Relaxed surfaces of ZnSiAl14In16P32 (P1)

Miller indices refer to the conventional cell with roughly a = 11.3 Å, b = 11.3 Å, c = 11.3 Å, alpha = 90.0°, beta = 90.0°, gamma = 90.0°. A slab's termination, or an adsorbate's site, needn't be the most stable one. Unless it was free, the lattice is the bulk crystal's, which may come from another functional.

A (110) slab (28 Al, 32 In, 64 P, 2 Si and 2 Zn atoms), relaxed in r2SCAN+rVV10 with the first 63 atoms held:
128
Lattice="11.2767 0 0 -0.0004 16.0336 0 0 0 28.6089" pbc="T T F"
P 9.889 2.118 11.182
P 9.878 10.109 11.18
P 4.229 14.126 11.196
Al 0.01 4.031 11.308
In 5.646 3.978 11.285
In 0.026 7.991 11.289
Al 5.629 8.022 11.264
Al 0.001 12.016 11.291
In 5.638 12.019 11.293
In 0.019 16.027 11.319
Al 5.643 16.02 11.298
P 4.233 1.884 11.402
P 9.86 5.904 11.395
P 4.228 9.908 11.406
P 9.867 13.913 11.411
P 1.407 3.885 13.199
P 7.029 7.891 13.174
P 1.416 11.911 13.188
P 7.046 15.912 13.197
Al 2.811 1.977 13.288
In 8.489 1.996 13.33
In 2.79 6 13.302
Al 8.456 6.006 13.297
Al 2.817 10.016 13.299
In 8.452 10.015 13.297
Al 8.459 14.007 13.319
In 2.78 14.054 13.296
P 1.41 0.114 13.415
P 7.044 4.111 13.4
P 1.41 8.123 13.415
P 7.018 12.13 13.422
P 4.223 2.111 15.187
P 9.867 6.117 15.191
P 4.226 10.116 15.194
P 9.861 14.137 15.189
In 5.639 0.012 15.315
Al 5.641 4.001 15.302
In 11.244 3.977 15.309
In 5.647 8.006 15.307
Al 11.274 8.009 15.307
Al 5.624 12.006 15.337
In 11.254 12.056 15.278
Zn 0.012 15.995 15.291
P 9.889 1.861 15.43
P 4.228 5.897 15.401
P 9.878 9.911 15.416
P 4.172 13.922 15.483
P 7.046 3.893 17.201
P 1.407 7.904 17.199
P 7.053 11.904 17.204
P 1.463 15.837 17.197
In 2.829 1.964 17.307
Al 8.472 2.005 17.286
Al 2.817 5.997 17.309
In 8.467 6 17.311
In 2.834 10.01 17.309
Al 8.469 10.01 17.313
Si 2.816 14.038 17.324
In 8.471 14.017 17.277
P 7.058 0.099 17.414
P 1.412 4.087 17.409
P 7.056 8.115 17.42
P 1.461 12.195 17.404
P 9.721 6.093 6.912
P 4.108 2.097 6.974
P 4.097 10.128 6.976
P 9.758 14.133 6.986
P 9.746 1.877 7.219
P 9.726 9.874 7.183
P 4.073 13.901 7.202
P 3.971 5.891 7.383
In 10.905 4.062 7.622
In 5.292 0 7.685
Zn 10.902 7.931 7.67
In 5.268 8.069 7.724
Al 5.262 11.983 7.734
In 10.888 12 7.655
Al 10.903 15.983 7.736
Al 5.224 3.933 7.792
In 2.862 2.016 9.222
Al 8.515 1.992 9.223
P 7.081 3.9 9.177
In 8.54 6.01 9.153
P 1.454 7.833 9.172
In 2.84 9.984 9.224
Al 8.539 10.005 9.177
P 7.08 11.9 9.186
Al 2.858 14.002 9.227
In 8.501 14.021 9.217
P 1.448 15.927 9.182
Si 2.809 6.026 9.295
P 7.098 0.099 9.431
P 1.476 4.174 9.416
P 7.108 8.105 9.42
P 1.442 12.105 9.409
P 4.174 6.099 11.14
P 4.212 14.11 19.119
P 9.931 2.073 19.173
P 4.266 6.109 19.187
P 9.942 10.133 19.173
Al 5.665 16.026 19.338
P 4.251 1.893 19.437
Al 0.059 3.976 19.382
In 5.677 4.006 19.377
P 9.906 5.885 19.432
In 0.043 8.005 19.387
Al 5.69 7.993 19.384
P 4.244 9.891 19.441
Al 0.06 12.044 19.397
In 5.661 12 19.352
P 9.887 13.919 19.429
In 0.075 16.005 19.382
Al 2.439 1.967 20.896
In 8.1 1.984 20.899
In 2.465 6.013 20.94
Al 8.084 5.958 20.88
Al 2.427 9.966 20.895
In 8.114 10.034 20.909
In 2.439 14.042 20.948
Al 8.05 13.984 20.857
P 1.246 3.879 21.425
P 6.909 7.891 21.404
P 1.252 11.895 21.427
P 6.842 15.888 21.378
P 6.944 4.086 21.613
P 1.284 8.104 21.639
P 6.903 12.119 21.595
P 1.298 0.102 21.655

A (110) slab (28 Al, 32 In, 64 P, 2 Si and 2 Zn atoms), relaxed in r2SCAN+rVV10 with the first 63 atoms held:
128
Lattice="11.2767 0 0 -0.0004 16.0336 0 0 0 28.6103" pbc="T T F"
P 7.053 3.892 11.2
P 1.462 7.825 11.192
P 7.046 11.914 11.197
P 1.407 15.926 11.195
In 2.834 1.998 11.305
Al 8.469 1.998 11.309
Si 2.816 6.026 11.32
In 8.471 6.005 11.273
In 2.828 9.985 11.302
Al 8.471 10.026 11.282
Al 2.816 14.018 11.305
In 8.467 14.021 11.307
P 7.056 0.103 11.416
P 1.46 4.183 11.4
P 7.057 8.121 11.41
P 1.412 12.108 11.405
P 4.188 6.096 13.143
P 9.889 2.118 13.195
P 9.878 10.109 13.193
P 4.229 14.126 13.208
Al 0.01 4.031 13.321
In 5.646 3.978 13.298
In 0.026 7.991 13.302
Al 5.629 8.022 13.277
Al 0.001 12.016 13.304
In 5.638 12.019 13.306
In 0.019 16.027 13.332
Al 5.643 16.02 13.31
P 4.233 1.884 13.415
P 9.86 5.904 13.408
P 4.228 9.908 13.419
P 9.867 13.913 13.423
P 1.407 3.885 15.212
P 7.029 7.891 15.187
P 1.416 11.911 15.201
P 7.046 15.912 15.21
Al 2.811 1.977 15.301
In 8.489 1.996 15.343
In 2.79 6 15.314
Al 8.456 6.006 15.309
Al 2.817 10.016 15.311
In 8.452 10.015 15.31
Al 8.459 14.007 15.332
In 2.78 14.054 15.308
P 1.41 0.114 15.428
P 7.044 4.111 15.413
P 1.41 8.123 15.427
P 7.018 12.13 15.435
P 4.223 2.111 17.2
P 9.867 6.117 17.203
P 4.226 10.116 17.206
P 9.861 14.137 17.202
In 5.639 0.012 17.328
Al 5.641 4.001 17.315
In 11.244 3.977 17.321
In 5.647 8.006 17.32
Al 11.274 8.009 17.32
Al 5.624 12.006 17.349
In 11.254 12.056 17.291
Zn 0.012 15.995 17.304
P 9.889 1.861 17.442
P 4.228 5.897 17.414
P 9.878 9.911 17.429
P 1.307 3.909 6.988
P 6.892 7.901 7.034
P 1.28 11.92 6.99
P 6.932 15.932 7.003
P 1.272 8.152 7.059
P 1.245 0.114 7.194
P 6.809 4.133 7.237
P 6.895 12.126 7.212
In 2.415 6.057 7.641
Al 2.419 2.034 7.733
In 8.069 2.009 7.717
Al 2.429 10.029 7.682
In 8.118 9.986 7.736
In 2.45 14.003 7.684
Al 8.067 14.053 7.74
Al 8.04 6.03 7.766
Zn 0.095 7.995 9.14
Al 0.043 0.007 9.22
P 4.243 2.097 9.187
In 0.006 4.04 9.189
P 9.886 6.135 9.161
P 4.231 10.13 9.18
In 0.007 11.996 9.221
Al 5.677 12.025 9.225
P 9.894 14.138 9.186
In 5.671 16.016 9.235
Al 5.641 4.008 9.277
In 5.642 8.018 9.259
P 9.917 1.909 9.438
P 9.943 9.873 9.446
P 4.263 13.917 9.434
P 4.178 5.91 9.512
P 4.166 13.918 17.493
P 7.085 3.894 19.198
P 1.456 7.91 19.192
P 7.086 11.913 19.211
P 1.524 15.86 19.164
In 2.883 1.971 19.394
Al 8.525 2.009 19.37
P 1.449 4.088 19.429
Al 2.866 6.004 19.383
In 8.493 5.999 19.383
In 2.868 10.013 19.381
Al 8.517 10.025 19.392
P 1.483 12.191 19.411
Si 2.838 14.043 19.355
In 8.512 14.019 19.355
P 7.077 0.099 19.452
P 7.078 8.124 19.454
Al 5.229 0.06 20.848
Al 10.908 4.023 20.881
Al 5.25 8.033 20.896
In 10.934 7.983 20.944
In 5.263 11.953 20.915
Al 10.921 12.11 20.886
In 10.989 15.994 20.899
In 5.294 3.99 20.95
P 3.984 14.127 21.279
P 9.753 2.086 21.395
P 4.059 6.12 21.421
P 9.773 10.161 21.391
P 9.755 5.891 21.624
P 4.082 9.892 21.65
P 9.753 13.946 21.618
P 4.114 1.898 21.661

A (1-10) slab (28 Al, 32 In, 64 P, 2 Si and 2 Zn atoms), relaxed in r2SCAN+rVV10 with the first 63 atoms held:
128
Lattice="11.2767 0 0 -0.0009 16.034 0 0 0 28.6253" pbc="T T F"
P 9.866 3.892 11.204
P 4.227 7.918 11.207
P 9.858 11.924 11.211
P 4.171 15.854 11.215
In 2.78 2.007 11.346
Al 8.458 1.983 11.299
Al 2.816 6.01 11.307
In 8.466 6.009 11.31
In 2.789 10.018 11.308
Al 8.455 10.023 11.314
Si 2.815 14.013 11.331
In 8.47 14.06 11.311
P 9.861 0.114 11.429
P 4.229 4.107 11.416
P 9.866 8.129 11.427
P 4.187 12.189 11.403
P 1.461 14.141 13.131
P 7.046 2.106 13.203
P 1.406 6.121 13.215
P 7.028 10.146 13.199
Zn 0.011 0.013 13.288
In 0.018 3.984 13.317
Al 5.643 4.006 13.31
In 5.645 8.014 13.315
Al 11.273 8.014 13.318
In 0.025 12.032 13.298
Al 5.628 12.056 13.329
In 5.637 16.022 13.338
P 1.409 1.889 13.439
P 7.055 5.901 13.426
P 1.409 9.906 13.432
P 7.056 13.923 13.427
P 4.232 3.903 15.208
P 9.877 7.906 15.22
P 4.226 11.915 15.215
P 9.887 15.909 15.187
Al 2.811 2.017 15.302
In 8.488 1.975 15.321
In 2.833 6.013 15.321
Al 8.468 6.008 15.321
Al 2.816 10.023 15.325
In 8.451 10.025 15.323
In 2.827 14.032 15.291
Al 8.47 14.053 15.332
P 4.222 0.118 15.438
P 9.888 4.123 15.442
P 4.225 8.128 15.425
P 9.877 12.142 15.416
P 1.406 2.107 17.209
P 7.052 6.119 17.215
P 1.415 10.135 17.219
P 7.045 14.139 17.22
Al 5.641 0.004 17.327
In 5.645 4.021 17.302
Al 5.622 7.987 17.315
Al 0 12.032 17.323
In 5.637 12.03 17.326
In 11.242 16.031 17.303
P 7.043 1.906 17.436
Al 0.009 3.998 17.355
In 11.253 8.045 17.365
P 7.016 9.901 17.438
P 1.411 13.931 17.414
P 4.344 3.905 6.982
P 9.98 7.916 7.003
P 4.328 11.913 6.972
P 10.027 15.925 7.013
P 4.38 0.12 7.192
P 10.009 4.111 7.215
P 4.389 8.129 7.199
P 10.084 12.161 7.242
Al 3.2 2.045 7.736
In 8.802 1.966 7.711
In 3.166 5.993 7.681
Al 8.836 6.042 7.739
Al 3.202 10.041 7.728
In 8.837 10.025 7.708
In 3.192 14.014 7.686
Al 8.872 14.07 7.747
P 1.39 2.11 9.192
In 5.592 4.006 9.233
Al 11.224 4.008 9.239
P 7.018 6.123 9.19
Al 5.587 8.025 9.233
In 11.234 8.004 9.245
P 1.384 10.121 9.182
In 5.601 12.032 9.204
P 7.027 14.129 9.174
Al 5.574 16.007 9.221
In 11.227 0.01 9.295
Al 11.252 12.029 9.288
P 6.968 1.883 9.444
P 1.365 5.903 9.433
P 6.999 9.926 9.435
P 1.433 13.933 9.522
P 1.464 5.918 17.49
P 9.832 3.923 19.225
P 4.126 7.861 19.179
P 9.836 11.911 19.208
P 4.182 15.94 19.189
In 2.761 1.999 19.392
Al 8.407 2.03 19.407
P 4.16 4.173 19.395
Si 2.793 6.014 19.365
In 8.441 6.054 19.411
Al 8.423 10.001 19.392
P 4.187 12.123 19.422
Al 2.769 14.039 19.387
In 8.431 14.016 19.406
P 9.829 0.12 19.454
P 9.862 8.132 19.482
In 2.72 10.016 19.456
Al 0.383 0.034 20.89
In 0.432 3.992 20.908
Al 5.983 4.094 20.888
In 5.951 7.994 20.95
Zn 0.432 8.099 20.898
Al 5.996 12.064 20.883
In 5.979 16.014 20.944
In 0.379 11.985 20.978
P 1.713 6.129 21.278
P 7.14 2.155 21.399
P 7.162 10.132 21.398
P 1.567 14.16 21.404
P 1.543 1.889 21.648
P 7.143 5.923 21.645
P 7.151 13.923 21.637
P 1.571 9.936 21.706

A (011) slab (28 Al, 32 In, 64 P, 2 Si and 2 Zn atoms), relaxed in r2SCAN+rVV10 with the first 64 atoms held:
128
Lattice="11.3342 0 0 0 15.9928 0 0 0 28.5988" pbc="T T F"
P 4.252 13.949 11.174
P 9.924 13.929 11.187
In 0.022 0.062 11.326
In 5.668 0.064 11.297
P 4.101 2.068 11.286
P 9.765 2.074 11.293
In 0.024 4.061 11.283
In 5.666 4.065 11.286
Si 0.025 8.065 11.284
Al 5.67 8.064 11.284
P 10.113 9.986 11.282
P 4.414 10.064 11.289
Al 0.031 12.047 11.287
Al 5.671 12.066 11.287
P 4.255 6.175 11.395
P 9.975 6.244 11.386
P 1.365 7.977 13.131
P 7.081 7.971 13.178
Al 2.827 2.053 13.28
Al 8.506 2.095 13.305
P 1.571 4.07 13.292
P 7.251 4.104 13.27
Al 2.821 6.062 13.259
Al 8.518 6.109 13.298
In 2.833 10.099 13.27
In 8.502 10.066 13.298
P 1.265 12.084 13.293
P 6.936 12.073 13.282
In 2.822 14.11 13.278
In 8.519 14.072 13.313
P 1.412 0.195 13.432
P 7.089 0.192 13.399
P 4.236 1.977 15.19
P 9.92 1.978 15.167
Al 5.664 0.089 15.286
Zn 11.305 0.091 15.303
In 5.668 4.091 15.28
In 11.312 4.065 15.281
P 4.079 6.098 15.269
P 9.767 6.088 15.293
In 5.669 8.084 15.294
In 11.311 8.089 15.298
Al 5.665 12.091 15.288
Al 11.313 12.095 15.285
P 4.385 14.089 15.294
P 10.086 14.082 15.283
P 4.245 10.189 15.387
P 9.914 10.194 15.399
In 8.511 2.085 17.237
P 1.418 11.984 17.165
P 7.088 11.995 17.184
In 8.522 14.105 17.24
P 6.931 0.095 17.287
In 2.817 2.09 17.31
Al 2.833 6.099 17.282
Al 8.505 6.095 17.296
P 1.567 8.097 17.278
P 7.241 8.095 17.293
Al 2.835 10.094 17.286
Al 8.498 10.099 17.294
In 2.812 14.104 17.306
P 1.207 0.102 17.36
P 1.416 4.207 17.381
P 7.093 4.2 17.4
P 9.802 9.915 6.92
P 9.941 6.022 7.013
P 4.109 9.874 7.034
P 4.229 6.042 7.119
P 3.982 14.03 7.116
P 9.621 14.065 7.111
P 4.091 2.195 7.208
P 9.731 2.178 7.196
In 10.929 11.998 7.632
In 5.313 0.072 7.718
In 10.964 0.08 7.722
Al 10.925 4.086 7.717
Al 5.268 8.004 7.744
Zn 10.899 8.021 7.667
In 5.294 11.982 7.709
Al 5.289 4.088 7.776
In 8.582 6.058 9.119
In 8.574 10.024 9.119
Al 2.865 2.062 9.218
Al 8.536 2.066 9.218
P 1.419 3.939 9.174
P 7.117 3.966 9.209
In 2.812 6.061 9.249
Al 2.872 14.047 9.207
Al 8.55 14.047 9.212
P 1.599 0.057 9.293
P 7.271 0.058 9.305
P 6.984 8.039 9.318
In 2.824 10.022 9.252
P 1.206 8.046 9.38
P 7.148 12.134 9.428
P 1.441 12.157 9.384
P 4.296 6.005 19.182
P 9.97 5.98 19.185
Si 0.041 0.111 19.299
P 10.142 2.039 19.272
P 4.45 2.108 19.309
P 4.133 10.119 19.28
P 9.816 10.124 19.269
In 0.061 12.12 19.334
Al 5.717 0.101 19.351
Al 0.082 4.089 19.351
Al 5.732 4.114 19.364
In 0.048 8.11 19.352
In 5.715 8.122 19.364
In 5.714 12.117 19.355
P 4.273 14.213 19.414
P 9.995 14.279 19.359
In 2.47 2.126 20.834
Al 2.43 14.051 20.79
Al 8.174 14.133 20.826
In 8.166 2.075 20.864
In 2.469 6.159 20.909
In 8.149 6.169 20.917
Al 2.45 10.144 20.879
Al 8.144 10.155 20.875
P 1.154 15.978 21.246
P 6.92 15.975 21.391
P 1.121 4.118 21.481
P 6.84 4.109 21.464
P 1.411 12.118 21.515
P 7.165 12.157 21.475
P 1.304 8.266 21.598
P 6.991 8.282 21.6

A (10-1) slab (28 Al, 32 In, 64 P, 2 Si and 2 Zn atoms), relaxed in r2SCAN+rVV10 with the first 64 atoms held:
128
Lattice="11.341 0 0 -0.0009 15.9885 0 0 0 28.5787" pbc="T T F"
P 1.414 9.898 11.205
P 7.08 9.911 11.198
P 1.612 14.01 11.225
In 5.671 0.01 11.316
In 11.315 0.033 11.264
Al 5.672 4.017 11.302
Al 11.339 4.02 11.309
P 1.269 6.019 11.324
P 6.927 6.016 11.305
Al 5.667 8.017 11.305
Al 11.317 8.011 11.321
In 5.679 12.023 11.328
In 11.333 11.995 11.29
P 7.243 14.01 11.312
P 1.414 2.123 11.419
P 7.083 2.127 11.409
P 4.253 3.912 13.19
P 9.932 3.931 13.211
P 4.101 0.035 13.305
P 9.779 0.028 13.303
Al 2.832 2.029 13.302
Al 8.51 2.033 13.305
In 2.844 6.021 13.335
In 8.525 6.058 13.29
P 4.395 8.031 13.3
P 10.107 8.014 13.324
In 2.814 10.03 13.33
In 8.527 9.986 13.311
Al 2.865 14.019 13.282
Al 8.512 14.019 13.31
P 4.257 12.126 13.415
P 9.931 12.131 13.411
P 1.423 13.934 15.164
P 7.09 13.914 15.198
In 5.674 0.034 15.308
In 11.339 0.042 15.304
P 1.571 2.038 15.299
P 7.232 2.044 15.306
In 0.02 4.047 15.325
In 5.675 4.059 15.283
Zn 0.011 8.048 15.332
Al 5.658 8.006 15.289
P 1.253 10.037 15.298
P 6.922 10.014 15.314
Al 0.023 12.028 15.301
Al 5.674 12.022 15.308
P 7.098 6.147 15.409
P 1.47 6.148 15.489
P 4.193 7.871 17.2
P 9.918 7.926 17.183
Al 8.503 2.047 17.303
Al 2.805 2.066 17.304
P 4.072 4.114 17.309
P 9.758 4.052 17.297
Si 2.833 6.031 17.282
Al 8.511 6.068 17.311
In 8.522 10.018 17.303
In 2.788 10.053 17.278
P 4.403 12.029 17.304
P 10.081 12.039 17.298
In 2.831 14.045 17.298
In 8.509 14.034 17.308
P 4.248 0.186 17.409
P 9.922 0.159 17.406
P 1.451 2.027 7.022
P 7.173 5.826 7.006
P 1.531 5.866 7.011
P 6.999 1.963 7.134
P 1.721 9.987 7.121
P 7.334 10.003 7.137
P 7.252 14.134 7.214
P 1.707 14.129 7.367
Al 0.415 3.95 7.701
Al 6.018 3.956 7.744
In 6.029 7.942 7.692
In 0.369 7.96 7.696
In 6.015 12.043 7.727
Zn 0.429 0.095 7.76
In 0.42 12.011 7.768
Al 5.992 15.975 7.772
In 2.727 2.007 9.188
In 8.493 1.959 9.226
In 2.791 6 9.239
In 8.468 5.976 9.227
Al 2.765 10.016 9.235
Al 8.455 10.007 9.227
Al 8.486 14.039 9.242
P 4.166 15.841 9.243
P 9.931 15.88 9.162
P 10.052 3.985 9.313
P 9.739 12.011 9.278
P 4.043 12.063 9.337
Si 2.818 13.993 9.261
P 4.347 3.982 9.353
P 4.205 8.129 9.427
P 9.871 8.106 9.412
P 1.372 1.956 19.198
P 7.036 1.966 19.195
P 1.591 6.072 19.186
In 11.308 4.073 19.334
P 7.207 6.06 19.301
In 11.28 8.072 19.315
P 1.231 14.047 19.306
P 6.896 14.049 19.309
Al 5.616 0.062 19.381
Al 11.287 0.056 19.374
In 5.627 4.081 19.41
In 5.627 8.047 19.389
P 7.055 10.15 19.402
P 1.393 10.155 19.407
Al 5.626 12.041 19.372
Al 11.297 12.041 19.364
Al 3.201 10.038 20.848
Al 8.879 10.016 20.841
In 3.198 2.09 20.931
In 8.894 2.121 20.907
Al 3.243 6.097 20.864
Al 8.914 6.111 20.882
In 3.191 14.023 20.887
In 8.859 14.029 20.885
P 4.426 11.913 21.404
P 10.086 11.91 21.388
P 4.538 0.061 21.493
P 10.205 0.071 21.482
P 4.22 8.07 21.53
P 9.949 8.069 21.516
P 4.336 4.212 21.628
P 10.078 4.235 21.581

A (101) slab (28 Al, 32 In, 64 P, 2 Si and 2 Zn atoms), relaxed in r2SCAN+rVV10 with the first 64 atoms held:
128
Lattice="11.341 0 0 0.0004 15.9882 0 0 0 28.5789" pbc="T T F"
P 4.073 9.939 11.236
P 4.259 14.039 11.198
P 9.932 14.035 11.193
P 4.404 1.939 11.315
P 10.083 1.934 11.305
Al -0.001 3.939 11.299
Al 5.673 3.932 11.302
In 5.676 7.913 11.28
In 0.021 7.955 11.292
P 9.759 9.927 11.297
In 11.335 11.914 11.318
In 5.681 11.952 11.29
Al 0.025 15.924 11.305
Al 5.675 15.932 11.312
P 4.254 5.819 11.417
P 9.933 5.841 11.398
P 1.414 4.039 13.197
P 7.084 4.029 13.193
In 2.79 1.904 13.291
In 8.523 1.928 13.326
Al 2.833 5.921 13.3
Al 8.511 5.924 13.296
P 1.572 7.919 13.302
P 7.233 7.926 13.295
Al 2.806 9.924 13.284
Al 8.504 9.923 13.303
In 2.815 13.944 13.293
In 8.529 13.925 13.337
P 1.255 15.911 13.297
P 6.923 15.928 13.32
P 1.416 11.818 13.415
P 7.082 11.811 13.402
P 4.248 10.019 15.164
P 9.923 10.016 15.192
In 5.672 3.925 15.309
In 11.316 3.873 15.286
P 4.102 5.915 15.294
P 9.78 5.912 15.301
In 5.675 7.917 15.305
In 11.34 7.913 15.298
Al 5.669 11.909 15.297
Al 11.319 11.924 15.303
P 4.396 13.903 15.292
P 10.108 13.927 15.31
Zn 0.013 15.936 15.286
Al 5.66 15.892 15.327
P 9.92 1.798 15.417
P 4.194 1.814 15.472
P 7.1 0.015 17.188
P 1.471 0.094 17.187
Si 2.834 1.887 17.312
Al 8.512 1.916 17.276
P 1.614 3.825 17.297
P 7.245 3.911 17.297
Al 2.866 5.882 17.298
Al 8.513 5.91 17.299
In 2.833 9.897 17.293
In 8.51 9.907 17.304
P 1.27 11.917 17.295
P 6.929 11.898 17.297
In 2.845 13.928 17.303
In 8.526 13.883 17.265
P 1.425 7.763 17.393
P 7.092 7.797 17.413
P 4.152 2.111 7.009
P 9.829 2.102 7
P 4.261 5.954 7.089
P 9.979 5.966 7.06
P 3.963 13.947 7.113
P 9.669 13.947 7.136
P 9.71 9.811 7.164
P 4.002 9.813 7.401
In 5.305 0.001 7.698
In 10.983 0.002 7.682
Al 5.3 3.988 7.737
Al 10.95 4.009 7.702
Zn 10.973 7.959 7.702
In 10.944 11.864 7.695
Al 5.278 7.879 7.826
In 5.306 11.959 7.774
In 2.87 1.962 9.235
In 8.555 1.965 9.223
In 8.599 5.946 9.164
In 2.86 5.994 9.238
P 7.13 8.044 9.195
P 1.455 8.122 9.196
Al 8.57 9.938 9.189
Al 2.901 13.911 9.228
Al 8.565 13.944 9.223
P 1.304 3.972 9.32
P 6.982 3.966 9.336
Si 2.822 9.914 9.304
P 1.62 11.864 9.302
P 7.285 11.937 9.304
P 1.473 15.808 9.405
P 7.136 15.836 9.427
P 4.094 1.894 19.202
P 4.293 6.003 19.199
P 9.987 5.982 19.183
P 9.8 1.882 19.28
In 5.71 3.898 19.344
P 4.433 9.892 19.306
P 10.125 9.896 19.3
In 5.703 15.862 19.328
In 0.047 3.857 19.39
Al 0.061 7.89 19.367
Al 5.723 7.899 19.378
Al 0.048 11.909 19.363
Al 5.714 11.892 19.363
P 4.271 13.773 19.41
P 9.966 13.807 19.386
In 0.075 15.904 19.367
Al 8.142 13.924 20.819
Al 2.429 1.85 20.873
Al 8.105 1.852 20.868
In 8.136 5.836 20.903
In 2.462 5.861 20.927
In 2.472 9.918 20.886
In 8.164 9.912 20.877
Al 2.467 13.905 20.859
P 1.237 12.029 21.402
P 6.937 12.032 21.378
P 1.125 7.891 21.487
P 6.82 7.882 21.479
P 1.448 15.871 21.543
P 7.074 15.874 21.49
P 1.325 3.736 21.617
P 6.951 3.727 21.584

A (01-1) slab (28 Al, 32 In, 64 P, 2 Si and 2 Zn atoms), relaxed in r2SCAN+rVV10 with the first 64 atoms held:
128
Lattice="11.3342 0 0 0.0005 15.9937 0 0 0 28.5606" pbc="T T F"
P 1.416 10.068 11.177
P 7.092 10.088 11.184
In 0.023 3.971 11.288
In 5.666 3.974 11.284
P 1.57 5.979 11.291
P 7.251 5.958 11.256
In 5.668 7.968 11.281
In 11.311 7.968 11.307
Al 0.031 11.971 11.298
Al 5.671 11.971 11.28
P 1.265 13.977 11.274
P 6.936 13.966 11.284
Al 5.665 15.972 11.277
Al 11.313 15.969 11.273
P 1.417 1.855 11.395
P 7.087 1.874 11.385
P 4.245 0.067 13.18
P 9.913 0.079 13.175
Al 2.834 1.965 13.286
Al 8.498 1.973 13.281
P 4.101 3.962 13.281
P 9.765 3.969 13.275
Al 2.826 5.956 13.308
Al 8.505 5.981 13.266
In 8.511 9.912 13.298
In 2.816 9.986 13.294
P 4.413 11.961 13.282
In 2.833 13.943 13.258
In 8.502 13.971 13.291
P 9.919 7.842 13.393
P 4.236 7.865 13.394
P 10.113 11.954 13.36
P 1.411 6.097 15.166
P 7.089 6.064 15.169
P 1.566 1.945 15.283
P 7.24 1.961 15.285
In 0.022 3.99 15.288
In 5.668 3.962 15.285
Al 5.663 7.95 15.283
Zn 11.305 7.968 15.281
P 1.207 10.025 15.281
P 6.931 9.952 15.288
Si 0.025 11.946 15.28
Al 5.67 11.946 15.282
In 5.669 15.956 15.284
In 11.311 15.96 15.28
P 1.365 13.792 15.379
P 7.081 13.839 15.386
P 9.975 12.037 17.102
In 2.822 5.931 17.243
P 4.255 12.046 17.171
Al 8.518 13.948 17.248
Al 2.833 1.938 17.281
Al 8.505 1.953 17.285
In 8.518 5.966 17.282
P 4.385 7.947 17.276
P 10.086 7.936 17.283
In 8.522 9.893 17.271
In 2.812 9.959 17.272
Al 2.821 13.909 17.295
P 4.079 15.919 17.27
P 9.767 15.943 17.28
P 4.251 3.827 17.393
P 9.923 3.839 17.412
P 1.549 14.157 6.923
P 7.192 14.139 6.983
P 7.082 1.996 7.059
P 1.313 2.134 7.145
P 1.698 9.965 7.103
P 7.379 10.008 7.106
P 7.275 5.846 7.163
P 1.497 5.761 7.277
In 0.396 12.068 7.638
Zn 0.364 0.011 7.676
Al 6.051 0.026 7.695
Al 6.069 3.958 7.729
In 0.334 7.981 7.737
In 6.056 7.971 7.694
In 6.027 12.04 7.674
Si 0.382 3.95 7.852
P 9.922 4.083 9.147
In 2.759 13.988 9.148
In 8.486 1.929 9.2
In 2.81 2.02 9.239
P 4.259 4.094 9.175
Al 8.466 5.996 9.185
Al 2.79 9.98 9.206
Al 8.46 10.008 9.214
In 8.485 14.01 9.212
Al 2.825 5.958 9.268
P 4.071 7.973 9.254
P 9.718 7.992 9.289
P 4.352 15.985 9.288
P 10.056 15.977 9.296
P 4.202 11.882 9.405
P 9.899 11.885 9.418
P 1.381 2.037 19.178
P 7.038 2.028 19.167
P 7.226 13.904 19.233
P 1.241 5.938 19.281
P 6.892 5.935 19.276
Al 5.629 7.943 19.336
Al 11.269 7.927 19.347
In 0.006 11.906 19.338
P 1.534 13.928 19.271
In 5.633 15.9 19.338
Al 5.621 3.932 19.359
Al 11.297 3.942 19.375
P 1.404 9.8 19.386
P 7.071 9.832 19.37
In 5.636 11.92 19.353
In 11.291 15.928 19.365
Al 3.217 9.946 20.829
Al 8.88 9.935 20.818
Al 8.897 13.891 20.848
In 3.22 1.889 20.902
In 8.866 1.896 20.904
In 3.201 5.955 20.854
In 8.849 5.961 20.863
Al 3.229 13.884 20.868
P 4.441 8.068 21.373
P 10.095 8.063 21.4
P 4.544 3.929 21.47
P 10.194 3.933 21.474
P 4.243 11.911 21.499
P 9.914 11.91 21.451
P 4.378 15.761 21.577
P 10.02 15.77 21.592
